Relaxed structures from a DFT study of an adlayer of (CH3)3CN on Mo(111)

They can include metastable forms and reference structures, such as a clean host or a free molecule. Learned potentials proposed many of the starting structures, and made any amorphous part.

A slab (C8H18Mo84N2), relaxed in rev-vdW-DF2 with the first 42 atoms held:
112
Lattice="11.7814 0 0 -5.8907 10.203 0 0 0 30" pbc="T T F"
Mo 9.257 0.486 6
Mo 1.683 1.943 6
Mo 5.891 3.401 6
Mo -1.683 4.859 6
Mo 2.525 6.316 6
Mo 6.732 7.774 6
Mo -0.841 9.231 6
Mo 6.732 0.972 6.909
Mo -0.841 2.429 6.909
Mo 3.366 3.887 6.909
Mo 7.574 5.344 6.909
Mo 0 6.802 6.909
Mo 4.208 8.26 6.909
Mo -3.366 9.717 6.909
Mo 0 0 7.818
Mo 4.208 1.458 7.818
Mo 8.415 2.915 7.818
Mo 0.842 4.373 7.818
Mo 5.049 5.83 7.818
Mo -2.525 7.288 7.818
Mo 1.683 8.745 7.818
Mo 9.257 0.486 8.727
Mo 1.683 1.943 8.727
Mo 5.891 3.401 8.727
Mo -1.683 4.859 8.727
Mo 2.525 6.316 8.727
Mo 6.732 7.774 8.727
Mo -0.841 9.231 8.727
Mo 6.732 0.972 9.636
Mo -0.841 2.429 9.636
Mo 3.366 3.887 9.636
Mo 7.574 5.344 9.636
Mo 0 6.802 9.636
Mo 4.208 8.26 9.636
Mo -3.366 9.717 9.636
Mo 0 0 10.545
Mo 4.208 1.458 10.545
Mo 8.415 2.915 10.545
Mo 0.842 4.373 10.545
Mo 5.049 5.83 10.545
Mo -2.525 7.288 10.545
Mo 1.683 8.745 10.545
Mo 9.253 0.485 11.467
Mo 1.683 1.944 11.465
Mo 5.893 3.402 11.47
Mo -1.686 4.854 11.467
Mo 2.525 6.32 11.469
Mo 6.731 7.779 11.465
Mo -0.837 9.234 11.469
Mo 6.748 0.963 12.368
Mo -0.851 2.42 12.389
Mo 3.369 3.881 12.39
Mo 7.57 5.335 12.383
Mo 0.002 6.8 12.375
Mo 4.199 8.276 12.361
Mo -3.364 9.724 12.385
Mo 4.227 1.454 13.3
Mo 8.398 2.891 13.308
Mo 0.835 4.372 13.291
Mo 5.036 5.859 13.3
Mo -2.53 7.281 13.291
Mo 1.702 8.77 13.322
Mo 5.87 10.188 13.304
Mo 1.666 1.946 14.24
Mo 5.886 3.394 14.211
Mo 2.531 6.331 14.207
Mo 6.721 7.78 14.2
Mo -0.835 9.244 14.216
Mo 9.249 0.482 14.299
Mo -1.694 4.852 14.253
Mo -0.845 2.431 15.031
Mo 3.355 3.883 15.016
Mo 7.555 5.332 15.016
Mo -0.001 6.806 15.002
Mo -3.373 9.706 15.013
Mo 4.205 8.265 15.15
Mo 6.724 0.961 15.159
Mo 0.813 4.375 15.741
Mo -2.511 7.266 15.733
Mo 0.07 0.09 15.793
Mo 4.189 1.455 15.826
Mo 8.474 2.984 15.787
Mo 5.048 5.838 15.827
Mo 1.625 8.678 15.792
N 5.829 1.231 16.937
N 4.581 7.435 16.933
H 6.44 9.114 17.878
H 4.809 9.971 17.865
H 8.288 1.403 17.98
H 7.551 3.071 18.029
C 6.135 1.456 18.345
C 4.727 7.847 18.323
H 5.14 3.392 18.389
H 2.764 8.755 18.386
C 5.445 9.206 18.368
C 7.544 2.052 18.481
H 6.543 6.683 18.634
H 0.844 9.585 18.632
H 4.088 2.026 18.847
C 5.107 2.437 18.936
H 2.781 7.035 18.875
C 3.33 7.987 18.944
H -0.864 9.905 18.995
C 6.044 0.111 19.084
H 5.034 5.821 19.053
C 5.546 6.797 19.09
H 5.623 9.567 19.394
H 7.852 2.18 19.531
H 5.307 2.628 20.003
H 3.38 8.299 20
H 5.67 7.079 20.147
H 6.297 0.221 20.151

A slab (C12H27Mo84N3), relaxed in rev-vdW-DF2 with the first 42 atoms held:
126
Lattice="11.7814 0 0 -5.8907 10.203 0 0 0 30" pbc="T T F"
Mo 9.257 0.486 6
Mo 1.683 1.943 6
Mo 5.891 3.401 6
Mo -1.683 4.859 6
Mo 2.525 6.316 6
Mo 6.732 7.774 6
Mo -0.841 9.231 6
Mo 6.732 0.972 6.909
Mo -0.841 2.429 6.909
Mo 3.366 3.887 6.909
Mo 7.574 5.344 6.909
Mo 0 6.802 6.909
Mo 4.208 8.26 6.909
Mo -3.366 9.717 6.909
Mo 0 0 7.818
Mo 4.208 1.458 7.818
Mo 8.415 2.915 7.818
Mo 0.842 4.373 7.818
Mo 5.049 5.83 7.818
Mo -2.525 7.288 7.818
Mo 1.683 8.745 7.818
Mo 9.257 0.486 8.727
Mo 1.683 1.943 8.727
Mo 5.891 3.401 8.727
Mo -1.683 4.859 8.727
Mo 2.525 6.316 8.727
Mo 6.732 7.774 8.727
Mo -0.841 9.231 8.727
Mo 6.732 0.972 9.636
Mo -0.841 2.429 9.636
Mo 3.366 3.887 9.636
Mo 7.574 5.344 9.636
Mo 0 6.802 9.636
Mo 4.208 8.26 9.636
Mo -3.366 9.717 9.636
Mo 0 0 10.545
Mo 4.208 1.458 10.545
Mo 8.415 2.915 10.545
Mo 0.842 4.373 10.545
Mo 5.049 5.83 10.545
Mo -2.525 7.288 10.545
Mo 1.683 8.745 10.545
Mo 9.261 0.486 11.475
Mo 1.678 1.939 11.473
Mo 5.89 3.402 11.467
Mo -1.685 4.859 11.467
Mo 2.523 6.314 11.467
Mo 6.73 7.78 11.473
Mo -0.841 9.234 11.466
Mo 6.735 0.974 12.385
Mo -0.834 2.415 12.363
Mo 3.37 3.878 12.383
Mo 7.566 5.338 12.384
Mo -0.001 6.797 12.365
Mo 4.209 8.271 12.36
Mo -3.382 9.709 12.36
Mo 4.186 1.436 13.304
Mo 8.435 2.908 13.305
Mo 0.823 4.348 13.298
Mo 5.037 5.855 13.304
Mo -2.543 7.31 13.299
Mo 1.705 8.741 13.298
Mo 5.885 10.201 13.344
Mo 9.257 0.488 14.225
Mo 1.674 1.934 14.216
Mo 5.883 3.4 14.231
Mo -1.693 4.849 14.182
Mo 2.526 6.313 14.179
Mo 6.72 7.774 14.222
Mo -0.852 9.235 14.176
Mo 6.709 0.964 15.022
Mo 3.368 3.896 15.022
Mo 7.574 5.328 15.023
Mo -0.008 6.798 14.999
Mo -0.84 2.44 15.161
Mo 4.182 8.259 15.157
Mo -3.368 9.698 15.154
Mo 4.2 1.453 15.828
Mo 8.402 2.911 15.831
Mo 0.893 4.447 15.779
Mo 5.039 5.831 15.829
Mo -2.49 7.191 15.78
Mo 1.576 8.744 15.779
Mo 5.879 10.2 15.809
N 3.234 0.108 16.939
N 10.045 2.761 16.945
N 4.358 7.333 16.949
H -0.169 4.819 17.84
H 1.782 7.598 17.807
H -1.635 7.954 17.85
H 0.727 3.206 17.901
H -3.48 7.94 17.894
H 2.688 9.206 17.906
C -1.409 3.103 18.325
H -2.585 4.939 18.323
H 2.939 5.47 18.316
C 3.885 7.434 18.324
C -2.553 9.865 18.323
C -0.061 3.84 18.367
C 2.551 8.197 18.354
C -2.55 8.328 18.368
H -0.38 10.024 18.388
H -4.686 10.029 18.64
H -0.541 1.159 18.716
H 5.073 9.197 18.731
C 4.638 0.195 18.948
H 4.656 1.297 18.906
H 8.3 3.502 18.876
C 9.278 4.011 18.912
H 4.629 5.462 18.883
C 3.682 6.027 18.911
C 2.13 0.199 19.104
H 2.117 1.299 19.065
H 9.503 1.271 19.104
C 10.462 1.808 19.145
H 5.894 7.661 19.121
C 4.93 8.192 19.154
H 0.272 4.075 19.392
H -2.516 7.926 19.394
H 2.159 8.344 19.374
H -2.288 4.267 19.962
H 3.341 6.075 19.958
H -1.162 10.093 20.003
H -1.065 2.011 20.198
H 4.615 8.298 20.205
H -3.743 10.078 20.157

A slab (C12H27Mo84N3), relaxed in rev-vdW-DF2 with the first 42 atoms held:
126
Lattice="11.7814 0 0 -5.8907 10.203 0 0 0 30" pbc="T T F"
Mo 9.257 0.486 6
Mo 1.683 1.943 6
Mo 5.891 3.401 6
Mo -1.683 4.859 6
Mo 2.525 6.316 6
Mo 6.732 7.774 6
Mo -0.841 9.231 6
Mo 6.732 0.972 6.909
Mo -0.841 2.429 6.909
Mo 3.366 3.887 6.909
Mo 7.574 5.344 6.909
Mo 0 6.802 6.909
Mo 4.208 8.26 6.909
Mo -3.366 9.717 6.909
Mo 0 0 7.818
Mo 4.208 1.458 7.818
Mo 8.415 2.915 7.818
Mo 0.842 4.373 7.818
Mo 5.049 5.83 7.818
Mo -2.525 7.288 7.818
Mo 1.683 8.745 7.818
Mo 9.257 0.486 8.727
Mo 1.683 1.943 8.727
Mo 5.891 3.401 8.727
Mo -1.683 4.859 8.727
Mo 2.525 6.316 8.727
Mo 6.732 7.774 8.727
Mo -0.841 9.231 8.727
Mo 6.732 0.972 9.636
Mo -0.841 2.429 9.636
Mo 3.366 3.887 9.636
Mo 7.574 5.344 9.636
Mo 0 6.802 9.636
Mo 4.208 8.26 9.636
Mo -3.366 9.717 9.636
Mo 0 0 10.545
Mo 4.208 1.458 10.545
Mo 8.415 2.915 10.545
Mo 0.842 4.373 10.545
Mo 5.049 5.83 10.545
Mo -2.525 7.288 10.545
Mo 1.683 8.745 10.545
Mo 9.256 0.493 11.466
Mo 1.679 1.94 11.471
Mo 5.89 3.404 11.473
Mo -1.688 4.866 11.474
Mo 2.528 6.307 11.47
Mo 6.728 7.773 11.474
Mo -0.837 9.235 11.452
Mo -3.386 9.72 12.332
Mo 6.739 0.983 12.37
Mo -0.834 2.429 12.37
Mo 3.372 3.873 12.409
Mo 7.567 5.338 12.413
Mo 0.006 6.789 12.36
Mo 4.209 8.267 12.355
Mo 11.74 0.008 13.325
Mo 4.189 1.43 13.319
Mo 8.431 2.926 13.312
Mo 0.828 4.35 13.308
Mo 5.041 5.843 13.318
Mo -2.529 7.319 13.316
Mo 1.722 8.738 13.279
Mo -0.807 9.227 14.11
Mo 9.244 0.502 14.21
Mo 1.668 1.952 14.242
Mo 5.862 3.387 14.249
Mo -1.704 4.876 14.21
Mo 2.537 6.303 14.185
Mo 6.715 7.749 14.205
Mo 6.711 0.964 15.007
Mo 0.007 6.802 14.995
Mo -3.484 9.724 15.003
Mo 3.379 3.851 15.059
Mo 7.58 5.353 15.054
Mo 4.172 8.26 15.147
Mo -0.846 2.439 15.161
Mo 11.711 0.003 15.81
Mo 4.22 1.163 15.819
Mo 8.4 2.933 15.831
Mo 0.913 4.447 15.785
Mo 5.046 5.831 15.845
Mo -2.357 7.59 15.832
Mo 1.569 8.765 15.776
N -2.337 9.543 16.788
N 4.371 7.343 16.946
N 10.035 2.716 16.953
H 1.784 7.605 17.748
H -0.268 4.853 17.752
H 0.703 3.289 17.91
H 2.679 9.227 17.853
H -3.761 7.619 18.036
H -4.683 10.031 18.044
C -2.603 9.471 18.243
C -1.428 3.108 18.323
C -0.117 3.911 18.334
H -2.701 4.876 18.259
H 2.931 5.501 18.331
C 3.876 7.465 18.314
C 2.536 8.219 18.306
H 2.299 1.206 18.359
H -2.003 7.375 18.402
C 2.098 0.154 18.62
C -2.893 8.006 18.61
H 4.777 0.789 18.739
H 5.057 9.239 18.708
H -0.484 9.328 18.704
H -0.448 1.232 18.797
H 8.269 3.415 18.888
C 9.217 3.98 18.886
H 4.619 5.504 18.91
C 3.67 6.067 18.922
C -1.349 9.944 18.996
H 9.585 1.256 19.157
C 10.512 1.849 19.186
H 5.858 7.712 19.167
C 4.897 8.246 19.152
H 0.195 4.215 19.347
H 2.119 8.374 19.314
H 1.85 0.086 19.693
H -3.126 7.877 19.681
H -2.352 4.296 19.921
H 3.322 6.132 19.966
H -1.487 9.878 20.087
H -1.045 2.107 20.234
H 4.548 8.38 20.189

A slab (C12H27Mo84N3), relaxed in rev-vdW-DF2 with the first 42 atoms held:
126
Lattice="11.7814 0 0 -5.8907 10.203 0 0 0 30" pbc="T T F"
Mo 9.257 0.486 6
Mo 1.683 1.943 6
Mo 5.891 3.401 6
Mo -1.683 4.859 6
Mo 2.525 6.316 6
Mo 6.732 7.774 6
Mo -0.841 9.231 6
Mo 6.732 0.972 6.909
Mo -0.841 2.429 6.909
Mo 3.366 3.887 6.909
Mo 7.574 5.344 6.909
Mo 0 6.802 6.909
Mo 4.208 8.26 6.909
Mo -3.366 9.717 6.909
Mo 0 0 7.818
Mo 4.208 1.458 7.818
Mo 8.415 2.915 7.818
Mo 0.842 4.373 7.818
Mo 5.049 5.83 7.818
Mo -2.525 7.288 7.818
Mo 1.683 8.745 7.818
Mo 9.257 0.486 8.727
Mo 1.683 1.943 8.727
Mo 5.891 3.401 8.727
Mo -1.683 4.859 8.727
Mo 2.525 6.316 8.727
Mo 6.732 7.774 8.727
Mo -0.841 9.231 8.727
Mo 6.732 0.972 9.636
Mo -0.841 2.429 9.636
Mo 3.366 3.887 9.636
Mo 7.574 5.344 9.636
Mo 0 6.802 9.636
Mo 4.208 8.26 9.636
Mo -3.366 9.717 9.636
Mo 0 0 10.545
Mo 4.208 1.458 10.545
Mo 8.415 2.915 10.545
Mo 0.842 4.373 10.545
Mo 5.049 5.83 10.545
Mo -2.525 7.288 10.545
Mo 1.683 8.745 10.545
Mo 9.257 0.503 11.469
Mo 1.683 1.95 11.463
Mo 5.905 3.405 11.496
Mo -1.701 4.851 11.477
Mo 2.524 6.31 11.452
Mo 6.732 7.769 11.453
Mo -0.838 9.239 11.455
Mo 4.202 8.28 12.338
Mo 6.746 0.981 12.412
Mo -0.863 2.434 12.412
Mo 3.386 3.889 12.395
Mo 7.571 5.322 12.419
Mo -0.017 6.793 12.37
Mo -3.369 9.728 12.365
Mo 0.809 4.362 13.245
Mo 4.229 1.469 13.256
Mo 5.032 5.856 13.292
Mo -2.537 7.289 13.282
Mo 1.715 8.724 13.261
Mo 5.884 10.188 13.277
Mo 8.413 2.915 13.371
Mo 1.682 1.962 14.232
Mo 2.53 6.317 14.177
Mo 6.71 7.801 14.188
Mo -0.866 9.247 14.227
Mo 9.261 0.501 14.287
Mo -1.715 4.904 14.421
Mo 5.872 3.438 14.488
Mo 3.29 3.937 15.015
Mo 7.511 5.456 15.03
Mo 0.015 6.865 14.972
Mo -3.364 9.739 15.002
Mo 6.804 0.778 15.075
Mo -0.791 2.272 15.117
Mo 4.206 8.275 15.098
Mo 4.239 1.508 15.69
Mo 0.769 4.405 15.694
Mo 0.085 0.029 15.805
Mo 8.361 3.025 15.845
Mo -2.545 7.36 15.753
Mo 1.633 8.669 15.772
Mo 4.988 5.904 15.854
N 6.328 2.336 16.382
N -1.435 3.859 16.373
N 4.459 7.485 16.951
H 3.849 2.666 17.723
H 0.659 5.401 17.706
H -1.468 6.413 17.66
H 4.678 10.067 17.721
C -1.254 4.261 17.831
H -3.044 5.525 17.782
C 6.042 2.367 17.874
H 5.548 4.464 17.912
H 4.357 0.921 17.991
H 0.849 3.591 18.007
H 6.251 9.154 18.022
C -2.003 5.563 18.145
H 2.534 9.027 18.065
H 7.974 1.38 18.248
C 4.587 1.987 18.216
H 7.272 4.155 18.183
C 0.227 4.491 18.201
H 6.572 0.312 18.308
C 4.43 7.996 18.314
C 6.264 3.779 18.408
C 5.208 9.323 18.364
H -1.248 2.186 18.465
C 6.927 1.321 18.573
H 8.948 2.989 18.612
H 2.382 7.323 18.625
C -1.753 3.128 18.73
C 2.971 8.248 18.726
H 6.106 6.776 18.972
H -2.013 5.77 19.228
H 4.413 2.099 19.299
H 0.317 4.709 19.278
H 4.501 6.051 19.279
C 5.071 6.992 19.282
H 5.26 9.76 19.375
H 6.096 3.829 19.496
H 6.881 1.437 19.668
H -1.56 3.355 19.792
H 2.885 8.619 19.761
H 5.087 7.385 20.311

A slab (C12H27Mo84N3), relaxed in rev-vdW-DF2 with the first 42 atoms held:
126
Lattice="11.7814 0 0 -5.8907 10.203 0 0 0 30" pbc="T T F"
Mo 9.257 0.486 6
Mo 1.683 1.943 6
Mo 5.891 3.401 6
Mo -1.683 4.859 6
Mo 2.525 6.316 6
Mo 6.732 7.774 6
Mo -0.841 9.231 6
Mo 6.732 0.972 6.909
Mo -0.841 2.429 6.909
Mo 3.366 3.887 6.909
Mo 7.574 5.344 6.909
Mo 0 6.802 6.909
Mo 4.208 8.26 6.909
Mo -3.366 9.717 6.909
Mo 0 0 7.818
Mo 4.208 1.458 7.818
Mo 8.415 2.915 7.818
Mo 0.842 4.373 7.818
Mo 5.049 5.83 7.818
Mo -2.525 7.288 7.818
Mo 1.683 8.745 7.818
Mo 9.257 0.486 8.727
Mo 1.683 1.943 8.727
Mo 5.891 3.401 8.727
Mo -1.683 4.859 8.727
Mo 2.525 6.316 8.727
Mo 6.732 7.774 8.727
Mo -0.841 9.231 8.727
Mo 6.732 0.972 9.636
Mo -0.841 2.429 9.636
Mo 3.366 3.887 9.636
Mo 7.574 5.344 9.636
Mo 0 6.802 9.636
Mo 4.208 8.26 9.636
Mo -3.366 9.717 9.636
Mo 0 0 10.545
Mo 4.208 1.458 10.545
Mo 8.415 2.915 10.545
Mo 0.842 4.373 10.545
Mo 5.049 5.83 10.545
Mo -2.525 7.288 10.545
Mo 1.683 8.745 10.545
Mo 9.261 0.486 11.475
Mo 1.678 1.939 11.474
Mo 5.89 3.402 11.467
Mo -1.685 4.859 11.467
Mo 2.523 6.314 11.467
Mo 6.73 7.78 11.473
Mo -0.84 9.235 11.466
Mo 6.735 0.974 12.385
Mo -0.833 2.415 12.363
Mo 3.37 3.878 12.382
Mo 7.566 5.338 12.384
Mo -0.001 6.797 12.365
Mo 4.209 8.271 12.359
Mo -3.382 9.71 12.36
Mo 4.186 1.437 13.305
Mo 8.436 2.908 13.305
Mo 0.823 4.349 13.298
Mo 5.037 5.855 13.303
Mo -2.542 7.31 13.299
Mo 1.705 8.741 13.298
Mo 5.886 10.202 13.344
Mo 9.258 0.489 14.225
Mo 1.675 1.935 14.217
Mo 5.884 3.4 14.231
Mo -1.692 4.849 14.182
Mo 2.527 6.313 14.179
Mo 6.721 7.775 14.221
Mo -0.851 9.235 14.177
Mo 6.71 0.963 15.021
Mo 3.368 3.896 15.022
Mo 7.574 5.328 15.022
Mo -0.007 6.799 15
Mo -0.839 2.44 15.161
Mo 4.183 8.26 15.154
Mo -3.367 9.699 15.156
Mo 4.202 1.454 15.828
Mo 8.403 2.91 15.832
Mo 0.895 4.45 15.78
Mo 5.038 5.832 15.829
Mo -2.492 7.19 15.78
Mo 1.579 8.743 15.778
Mo 5.881 10.2 15.809
N 3.243 0.103 16.94
N 10.046 2.761 16.946
N 4.367 7.339 16.946
H -0.182 4.836 17.82
H 1.804 7.617 17.833
H 0.729 3.23 17.897
H -1.658 7.924 17.857
H -3.502 7.954 17.894
H 2.709 9.226 17.899
C -1.405 3.114 18.323
H -2.599 4.938 18.315
C 3.914 7.461 18.327
C -2.53 9.857 18.323
H -0.353 9.96 18.345
C -0.064 3.863 18.356
H 2.97 5.496 18.365
C 2.579 8.223 18.363
C -2.566 8.321 18.37
H -0.512 1.185 18.725
H 5.112 9.228 18.674
H -4.652 10.079 18.687
C 4.687 0.152 18.923
H 4.734 1.253 18.883
H 8.302 3.495 18.881
C 9.275 4.014 18.909
H 4.67 5.499 18.904
C 3.722 6.063 18.938
C 2.184 0.227 19.126
H 2.2 1.326 19.082
H 9.53 1.276 19.113
C 10.483 1.825 19.15
H 5.932 7.699 19.094
C 4.971 8.235 19.126
H 0.268 4.112 19.378
H -2.543 7.92 19.397
H 2.201 8.383 19.387
H -2.288 4.28 19.957
H 3.399 6.127 19.99
H -1.101 10.044 19.975
H -1.046 2.038 20.201
H 4.669 8.37 20.178
H -3.672 10.112 20.181

A slab (C16H36Mo84N4), relaxed in rev-vdW-DF2 with the first 42 atoms held:
140
Lattice="11.7814 0 0 -5.8907 10.203 0 0 0 30" pbc="T T F"
Mo 9.257 0.486 6
Mo 1.683 1.943 6
Mo 5.891 3.401 6
Mo -1.683 4.859 6
Mo 2.525 6.316 6
Mo 6.732 7.774 6
Mo -0.841 9.231 6
Mo 6.732 0.972 6.909
Mo -0.841 2.429 6.909
Mo 3.366 3.887 6.909
Mo 7.574 5.344 6.909
Mo 0 6.802 6.909
Mo 4.208 8.26 6.909
Mo -3.366 9.717 6.909
Mo 0 0 7.818
Mo 4.208 1.458 7.818
Mo 8.415 2.915 7.818
Mo 0.842 4.373 7.818
Mo 5.049 5.83 7.818
Mo -2.525 7.288 7.818
Mo 1.683 8.745 7.818
Mo 9.257 0.486 8.727
Mo 1.683 1.943 8.727
Mo 5.891 3.401 8.727
Mo -1.683 4.859 8.727
Mo 2.525 6.316 8.727
Mo 6.732 7.774 8.727
Mo -0.841 9.231 8.727
Mo 6.732 0.972 9.636
Mo -0.841 2.429 9.636
Mo 3.366 3.887 9.636
Mo 7.574 5.344 9.636
Mo 0 6.802 9.636
Mo 4.208 8.26 9.636
Mo -3.366 9.717 9.636
Mo 0 0 10.545
Mo 4.208 1.458 10.545
Mo 8.415 2.915 10.545
Mo 0.842 4.373 10.545
Mo 5.049 5.83 10.545
Mo -2.525 7.288 10.545
Mo 1.683 8.745 10.545
Mo 9.264 0.495 11.474
Mo 1.683 1.936 11.47
Mo 5.895 3.4 11.492
Mo -1.697 4.848 11.466
Mo 2.53 6.312 11.453
Mo 6.73 7.78 11.47
Mo -0.839 9.245 11.459
Mo -0.005 6.798 12.349
Mo 4.21 8.284 12.346
Mo 6.745 0.986 12.401
Mo -0.835 2.412 12.366
Mo 3.377 3.88 12.386
Mo 7.559 5.323 12.406
Mo -3.379 9.739 12.363
Mo 0.004 0.008 13.347
Mo 4.201 1.448 13.295
Mo 0.815 4.342 13.259
Mo 5.043 5.863 13.298
Mo -2.533 7.312 13.277
Mo 1.712 8.729 13.256
Mo 8.419 2.903 13.355
Mo 2.527 6.335 14.147
Mo 9.262 0.508 14.243
Mo -1.675 4.846 14.169
Mo 6.716 7.798 14.171
Mo -0.879 9.238 14.17
Mo 1.663 1.925 14.278
Mo 5.861 3.451 14.424
Mo 3.29 3.945 14.993
Mo 7.61 5.407 15.013
Mo 0.005 6.784 14.968
Mo 6.785 0.795 15.078
Mo -0.851 2.417 15.155
Mo 4.176 8.256 15.155
Mo -3.361 9.72 15.196
Mo 4.29 1.534 15.719
Mo 0.917 4.449 15.76
Mo 5.007 5.893 15.838
Mo -2.472 7.284 15.781
Mo 1.563 8.718 15.781
Mo 5.87 10.18 15.807
Mo 8.366 2.96 15.941
N 6.279 2.419 16.355
N 10.071 2.855 16.947
N 4.288 7.357 17.004
N -3.008 8.837 16.954
H 0.912 3.12 17.563
H 3.93 3.059 17.694
H 5.705 4.798 17.741
H 1.599 7.623 17.667
H 2.552 9.244 17.739
C 6.089 2.663 17.842
H 7.438 4.413 17.811
H 0.098 4.792 17.812
H 4.354 1.365 18.197
C 0.23 3.747 18.193
C 6.448 4.106 18.193
H 2.75 5.501 18.181
C 2.348 8.254 18.217
H -0.351 1.078 18.316
H 8.027 1.779 18.325
C 4.637 2.429 18.279
C -1.149 3.078 18.29
C 3.664 7.472 18.33
H 6.671 0.642 18.357
H 7.126 7.373 18.376
C -3.017 8.804 18.413
H -3.046 6.636 18.479
H 2.421 0.732 18.603
C 6.97 1.67 18.611
H -2.211 4.93 18.633
H -1.03 7.93 18.573
H -1.023 9.696 18.55
H -4.873 9.854 18.674
C -3.664 7.474 18.839
C 3.334 6.085 18.912
C -1.567 8.823 18.933
H 4.857 9.195 18.885
C -0.977 1.713 18.965
C -3.826 9.968 18.987
H 9.837 1.211 19.102
H 4.254 5.531 19.143
H 0.72 3.848 19.175
C -2.023 3.986 19.162
H 1.885 8.465 19.195
H 4.501 2.699 19.341
H 6.425 4.272 19.284
C 4.576 8.222 19.309
H 8.798 3.519 19.406
H 5.491 7.65 19.506
H 6.875 1.814 19.701
H 2.753 6.182 19.845
H -0.481 1.802 19.946
H -3.748 7.388 19.936
H -1.541 8.839 20.036
H -1.51 4.215 20.11
H -3.799 9.983 20.089
H 4.062 8.393 20.269

A slab (C16H36Mo84N4), relaxed in rev-vdW-DF2 with the first 42 atoms held:
140
Lattice="11.7814 0 0 -5.8907 10.203 0 0 0 30" pbc="T T F"
Mo 9.257 0.486 6
Mo 1.683 1.943 6
Mo 5.891 3.401 6
Mo -1.683 4.859 6
Mo 2.525 6.316 6
Mo 6.732 7.774 6
Mo -0.841 9.231 6
Mo 6.732 0.972 6.909
Mo -0.841 2.429 6.909
Mo 3.366 3.887 6.909
Mo 7.574 5.344 6.909
Mo 0 6.802 6.909
Mo 4.208 8.26 6.909
Mo -3.366 9.717 6.909
Mo 0 0 7.818
Mo 4.208 1.458 7.818
Mo 8.415 2.915 7.818
Mo 0.842 4.373 7.818
Mo 5.049 5.83 7.818
Mo -2.525 7.288 7.818
Mo 1.683 8.745 7.818
Mo 9.257 0.486 8.727
Mo 1.683 1.943 8.727
Mo 5.891 3.401 8.727
Mo -1.683 4.859 8.727
Mo 2.525 6.316 8.727
Mo 6.732 7.774 8.727
Mo -0.841 9.231 8.727
Mo 6.732 0.972 9.636
Mo -0.841 2.429 9.636
Mo 3.366 3.887 9.636
Mo 7.574 5.344 9.636
Mo 0 6.802 9.636
Mo 4.208 8.26 9.636
Mo -3.366 9.717 9.636
Mo 0 0 10.545
Mo 4.208 1.458 10.545
Mo 8.415 2.915 10.545
Mo 0.842 4.373 10.545
Mo 5.049 5.83 10.545
Mo -2.525 7.288 10.545
Mo 1.683 8.745 10.545
Mo 9.263 0.496 11.475
Mo 1.683 1.937 11.47
Mo 5.897 3.401 11.492
Mo -1.699 4.848 11.468
Mo 2.53 6.311 11.45
Mo 6.728 7.781 11.47
Mo -0.84 9.243 11.458
Mo -0.009 6.796 12.347
Mo 4.207 8.285 12.34
Mo 6.747 0.985 12.404
Mo -0.837 2.411 12.372
Mo 3.381 3.881 12.383
Mo 7.56 5.323 12.408
Mo -3.379 9.74 12.358
Mo 0.004 0.015 13.347
Mo 4.202 1.449 13.286
Mo 0.818 4.337 13.252
Mo 5.044 5.863 13.303
Mo -2.539 7.311 13.279
Mo 1.708 8.726 13.255
Mo 8.421 2.904 13.361
Mo 2.532 6.33 14.14
Mo -1.673 4.849 14.172
Mo 6.711 7.797 14.164
Mo -0.883 9.239 14.17
Mo 9.263 0.517 14.255
Mo 1.667 1.932 14.278
Mo 5.864 3.454 14.42
Mo 3.304 3.949 15.002
Mo 7.604 5.408 15.02
Mo -0.002 6.779 14.956
Mo 6.787 0.785 15.081
Mo 4.174 8.269 15.133
Mo -0.846 2.418 15.186
Mo -3.362 9.718 15.182
Mo 4.292 1.53 15.713
Mo 0.94 4.446 15.753
Mo -2.485 7.285 15.79
Mo 1.557 8.684 15.767
Mo 5.872 10.188 15.809
Mo 8.365 2.971 15.944
Mo 4.988 5.918 15.86
N 6.285 2.409 16.348
N -1.698 2.941 16.956
N 4.312 7.438 17
N -3.092 8.818 16.952
H 1.786 7.087 17.516
H 3.86 2.77 17.712
H 0.886 3.302 17.656
H 5.32 4.655 17.718
H 0.096 5.019 17.652
C 6.058 2.638 17.829
H 7.116 4.569 17.759
H 1.96 8.887 17.926
H 4.519 1.114 18.124
H -2.281 5.26 18.128
C 0.189 4.02 18.159
C 6.193 4.122 18.162
H 6.711 7.657 18.231
C 2.211 7.838 18.222
H 4.121 9.809 18.163
H 0.958 0.022 18.306
H 8.091 1.994 18.317
C 4.653 2.202 18.257
C -1.209 3.394 18.276
C 3.74 7.691 18.331
H 6.868 0.716 18.411
C -3.264 8.862 18.401
H 2.504 0.845 18.523
C 7.054 1.782 18.62
H -3.618 6.723 18.619
H -1.188 9.493 18.743
H -0.385 1.465 18.831
C -4.142 7.668 18.82
H -1.444 7.745 18.822
C -3.957 10.161 18.822
C -2.126 4.465 18.877
H 3.593 5.601 18.924
C 4.267 9.01 18.911
H 0.632 4.239 19.144
C -1.888 8.718 19.084
C -1.09 2.202 19.236
H 8.68 4.051 19.161
H 6.147 4.294 19.25
H 1.696 7.698 19.188
H 5.33 8.943 19.166
H 4.49 2.405 19.33
C 4.039 6.537 19.298
H 9.726 1.705 19.391
H 5.122 6.394 19.407
H 6.957 1.959 19.704
H -1.672 4.909 19.778
H 3.713 9.29 19.823
H -4.384 7.706 19.897
H -4.144 10.196 19.909
H -0.715 2.539 20.217
H -1.983 8.78 20.181
H 3.618 6.75 20.294
